Relaxed structures: P42/nmc HfO2(100) on P63/mmc CaIn2P2(0001)

4 cells of HfO2(100) on 5 of CaIn2P2(0001), with [010] along [1-100]; the film is strained by −1.9% and −2.1% in the plane and +1.8% along its normal. The learned potential PET-MAD placed the film on the substrate, for up to three pairs of terminations. DFT then relaxed up to 6 Å on each side of the interface, with the rest of the substrate held and the rest of the film rigid, and the same atoms of each slab alone.

The interface (15 Ca, 44 Hf, 30 In, 88 O and 30 P atoms), relaxed in r2SCAN+rVV10:
207
Lattice="0 6.9899 0 -10.089 -3.4949 0 0 0 57.6" pbc="T T F"
In -8.072 -2.331 6.675
In -6.054 1.164 6.675
In -2.018 1.164 6.675
In -4.036 4.659 6.675
In 0 4.659 6.675
P -6.053 -1.163 7.931
P -8.07 2.332 7.931
P -4.035 2.332 7.931
P 0.001 2.332 7.931
P -2.017 5.827 7.931
Ca -10.087 -3.492 9.659
Ca -8.069 0.003 9.659
Ca -4.034 0.003 9.659
Ca -6.052 3.498 9.659
Ca -2.016 3.498 9.659
P -8.071 -2.33 11.476
P -6.053 1.165 11.476
P -2.018 1.165 11.476
P -4.036 4.66 11.476
P 0 4.66 11.476
In -6.053 -1.165 12.653
In -8.071 2.33 12.653
In -4.036 2.33 12.653
In 0 2.33 12.653
In -2.018 5.825 12.653
In -6.053 -1.165 15.433
In -8.071 2.33 15.433
In -4.036 2.33 15.433
In 0 2.33 15.433
In -2.018 5.825 15.433
P -8.071 -2.33 16.61
P -6.053 1.165 16.61
P -2.018 1.165 16.61
P -4.036 4.66 16.61
P 0 4.66 16.61
Ca -8.071 0 18.398
Ca -4.036 0 18.398
Ca 0 0 18.398
Ca -6.053 3.495 18.398
Ca -2.018 3.495 18.398
P -6.053 -1.165 20.187
P -8.071 2.33 20.187
P -4.036 2.33 20.187
P 0 2.33 20.187
P -2.018 5.825 20.187
In -8.071 -2.33 21.364
In -6.053 1.165 21.364
In -2.018 1.165 21.364
In -4.036 4.66 21.364
In 0 4.66 21.364
In -8.071 -2.33 24.144
In -6.053 1.165 24.144
In -2.018 1.165 24.144
In -4.036 4.66 24.144
In 0 4.66 24.144
P -6.053 -1.165 25.32
P -8.071 2.33 25.32
P -4.036 2.33 25.32
P 0 2.33 25.32
P -2.018 5.825 25.32
Ca -8.033 0.006 27.034
Ca -2.063 3.489 27.047
Ca -4.017 -0.007 27.071
Ca -6.094 3.467 27.081
Ca -0.084 0.092 27.164
P -10.074 1.188 28.399
P -6.048 1.081 28.841
P -4.193 4.754 28.752
P -2.034 1.126 29.333
In -4.176 2.48 29.757
P -8.059 -2.295 29.918
In -1.889 5.476 30.023
In -8.194 1.989 30.066
In -0.131 2.749 30.257
In -5.835 -0.953 30.444
O -4.174 2.858 31.852
O -4.272 -0.619 31.967
O -6.854 -0.564 32.581
Hf -3.172 1.135 32.632
Hf -3.12 4.624 32.583
O -9.387 -0.597 32.702
O -1.946 -0.554 32.746
O -1.881 2.849 32.67
O -9.429 2.911 32.723
O -6.91 2.915 32.739
Hf -8.262 -2.393 32.773
Hf -8.276 1.168 32.856
O -4.658 4.609 34.042
O -4.643 1.187 34.053
Hf -0.712 2.892 34.314
Hf -0.717 6.409 34.331
Hf -5.761 -0.603 34.357
Hf -5.794 2.91 34.4
O -2.128 4.625 34.446
O -9.657 -2.338 34.517
O -7.145 -2.275 34.505
O -9.667 1.157 34.537
O -2.135 1.176 34.487
O -7.109 1.108 34.552
O -4.17 -0.591 36.062
O -4.186 2.903 36.145
Hf -8.192 -2.329 36.318
O -6.635 -0.607 36.28
Hf -8.2 1.156 36.329
Hf -3.07 1.161 36.301
O -6.673 2.927 36.267
O -1.632 2.912 36.291
Hf -3.059 4.647 36.286
O -1.639 6.39 36.292
O -9.206 -0.588 36.372
O -9.208 2.908 36.365
O -9.628 -2.335 38.094
O -7.128 -2.334 38.092
Hf -5.645 -0.588 38.093
O -9.628 1.16 38.094
O -7.128 1.161 38.092
O -4.583 1.16 38.094
O -2.083 1.161 38.092
Hf -5.645 2.907 38.093
Hf -0.601 2.907 38.093
O -4.583 4.655 38.094
O -2.083 4.656 38.092
Hf -0.601 6.402 38.093
Hf -8.145 -2.339 39.906
O -9.207 -0.592 39.907
O -6.663 -0.596 39.907
O -4.163 -0.592 39.907
Hf -8.145 1.156 39.906
Hf -3.1 1.156 39.906
O -9.207 2.903 39.907
O -6.663 2.899 39.907
O -4.163 2.903 39.907
O -1.619 2.899 39.907
Hf -3.1 4.651 39.906
O -1.619 6.394 39.907
O -9.628 -2.335 41.722
O -7.128 -2.334 41.72
Hf -5.645 -0.588 41.72
O -9.628 1.16 41.722
O -7.128 1.161 41.72
O -4.583 1.16 41.722
O -2.083 1.161 41.72
Hf -5.645 2.907 41.72
Hf -0.601 2.907 41.72
O -4.583 4.655 41.722
O -2.083 4.656 41.72
Hf -0.601 6.402 41.72
Hf -8.145 -2.339 43.534
O -9.207 -0.592 43.535
O -6.663 -0.596 43.534
O -4.163 -0.592 43.535
Hf -8.145 1.156 43.534
Hf -3.1 1.156 43.534
O -9.207 2.903 43.535
O -6.663 2.899 43.534
O -4.163 2.903 43.535
O -1.619 2.899 43.534
Hf -3.1 4.651 43.534
O -1.619 6.394 43.534
O -9.628 -2.335 45.35
O -7.128 -2.334 45.347
Hf -5.645 -0.588 45.348
O -9.628 1.16 45.35
O -7.128 1.161 45.347
O -4.583 1.16 45.35
O -2.083 1.161 45.347
Hf -5.645 2.907 45.348
Hf -0.601 2.907 45.348
O -4.583 4.655 45.35
O -2.083 4.656 45.347
Hf -0.601 6.402 45.348
Hf -8.2 -2.334 47.054
O -9.197 -0.587 47.077
O -4.153 -0.587 47.077
Hf -8.2 1.161 47.054
Hf -3.155 1.161 47.054
O -9.197 2.908 47.077
O -4.153 2.908 47.077
Hf -3.155 4.655 47.054
O -6.66 -0.587 47.214
O -6.66 2.908 47.214
O -1.615 2.908 47.214
O -1.615 6.403 47.214
O -7.416 -2.335 49.006
O -7.416 1.16 49.006
O -2.371 1.16 49.006
O -2.371 4.655 49.006
O -9.952 -2.335 49.05
O -9.952 1.16 49.05
O -4.907 1.16 49.05
O -4.907 4.655 49.05
Hf -6.078 -0.588 49.285
Hf -6.078 2.907 49.285
Hf -1.034 2.907 49.285
Hf -1.034 6.402 49.285
Hf -8.645 -2.334 50.604
Hf -8.645 1.161 50.604
Hf -3.601 1.161 50.604
Hf -3.601 4.655 50.604
O -7.366 -0.587 50.871
O -2.321 -0.587 50.871
O -7.366 2.908 50.871
O -2.321 2.908 50.871
O -9.791 -0.587 50.95
O -4.747 -0.587 50.95
O -9.791 2.908 50.95
O -4.747 2.907 50.95

The strained slab of P42/nmc HfO2(100) alone (44 Hf and 88 O atoms), relaxed in r2SCAN+rVV10:
132
Lattice="0 6.9899 0 -10.089 -3.4949 0 0 0 32" pbc="T T F"
O -9.905 -0.57 6.788
O -4.86 -0.57 6.788
O -9.905 2.925 6.788
O -4.86 2.925 6.788
O -7.476 -0.57 6.854
O -2.431 -0.57 6.854
O -7.476 2.925 6.854
O -2.431 2.925 6.854
Hf -8.755 -2.318 7.123
Hf -8.755 1.177 7.123
Hf -3.71 1.177 7.123
Hf -3.71 4.672 7.123
Hf -6.184 -0.57 8.441
Hf -6.184 2.924 8.441
Hf -1.14 2.925 8.442
Hf -1.14 6.42 8.441
O -10.055 -2.318 8.681
O -7.52 -2.318 8.712
O -10.055 1.177 8.681
O -7.52 1.177 8.712
O -5.01 1.177 8.681
O -2.475 1.177 8.712
O -5.01 4.672 8.681
O -2.475 4.672 8.712
O -6.778 -0.57 10.509
O -1.734 -0.571 10.509
O -6.778 2.925 10.509
O -1.734 2.924 10.509
O -9.315 -0.57 10.641
O -4.271 -0.57 10.641
O -9.315 2.925 10.641
O -4.271 2.924 10.641
Hf -8.314 -2.318 10.659
Hf -8.314 1.177 10.659
Hf -3.27 1.177 10.659
Hf -3.27 4.672 10.659
O -9.741 -2.318 12.374
O -7.241 -2.317 12.372
Hf -5.758 -0.571 12.372
O -9.741 1.177 12.374
O -7.241 1.178 12.372
O -4.696 1.177 12.374
O -2.196 1.178 12.372
Hf -5.758 2.924 12.372
Hf -0.714 2.924 12.372
O -4.696 4.672 12.374
O -2.196 4.673 12.372
Hf -0.714 6.419 12.372
Hf -8.258 -2.322 14.186
O -9.321 -0.575 14.187
O -6.776 -0.579 14.186
O -4.276 -0.575 14.187
O -1.732 -0.579 14.186
Hf -8.258 1.173 14.186
Hf -3.213 1.173 14.186
O -9.321 2.92 14.187
O -6.776 2.916 14.186
O -4.276 2.92 14.187
O -1.732 2.916 14.186
Hf -3.213 4.668 14.186
O -9.741 -2.318 16.002
O -7.241 -2.317 15.999
Hf -5.758 -0.571 16
O -9.741 1.177 16.002
O -7.241 1.178 15.999
O -4.696 1.177 16.002
O -2.196 1.178 15.999
Hf -5.758 2.924 16
Hf -0.714 2.924 16
O -4.696 4.672 16.002
O -2.196 4.673 15.999
Hf -0.714 6.419 16
Hf -8.258 -2.322 17.813
O -9.321 -0.575 17.814
O -6.776 -0.579 17.814
O -4.276 -0.575 17.814
O -1.732 -0.579 17.814
Hf -8.258 1.173 17.813
Hf -3.213 1.173 17.813
O -9.321 2.92 17.814
O -6.776 2.916 17.814
O -4.276 2.92 17.814
O -1.732 2.916 17.814
Hf -3.213 4.668 17.813
O -9.741 -2.318 19.629
O -7.241 -2.317 19.627
Hf -5.758 -0.571 19.627
O -9.741 1.177 19.629
O -7.241 1.178 19.627
O -4.696 1.177 19.629
O -2.196 1.178 19.627
Hf -5.758 2.924 19.627
Hf -0.714 2.924 19.627
O -4.696 4.672 19.629
O -2.196 4.673 19.627
Hf -0.714 6.419 19.627
Hf -8.313 -2.317 21.334
Hf -8.313 1.178 21.334
Hf -3.268 1.178 21.334
Hf -3.268 4.673 21.334
O -9.31 -0.57 21.356
O -4.266 -0.57 21.356
O -9.31 2.925 21.356
O -4.266 2.925 21.356
O -6.773 -0.57 21.494
O -1.728 -0.57 21.494
O -6.773 2.925 21.494
O -1.728 2.925 21.494
O -10.065 -2.318 23.33
O -7.529 -2.318 23.285
O -10.065 1.177 23.33
O -7.529 1.177 23.285
O -5.021 1.177 23.33
O -2.484 1.177 23.285
O -5.021 4.672 23.33
O -2.484 4.672 23.285
Hf -6.191 -0.571 23.564
Hf -6.191 2.924 23.564
Hf -1.147 2.924 23.564
Hf -1.147 6.419 23.564
Hf -8.758 -2.317 24.884
Hf -8.758 1.178 24.884
Hf -3.714 1.178 24.884
Hf -3.714 4.673 24.884
O -9.905 -0.57 25.23
O -7.479 -0.57 25.15
O -4.86 -0.57 25.23
O -2.434 -0.57 25.15
O -9.905 2.925 25.23
O -7.479 2.925 25.15
O -4.86 2.925 25.23
O -2.434 2.925 25.15
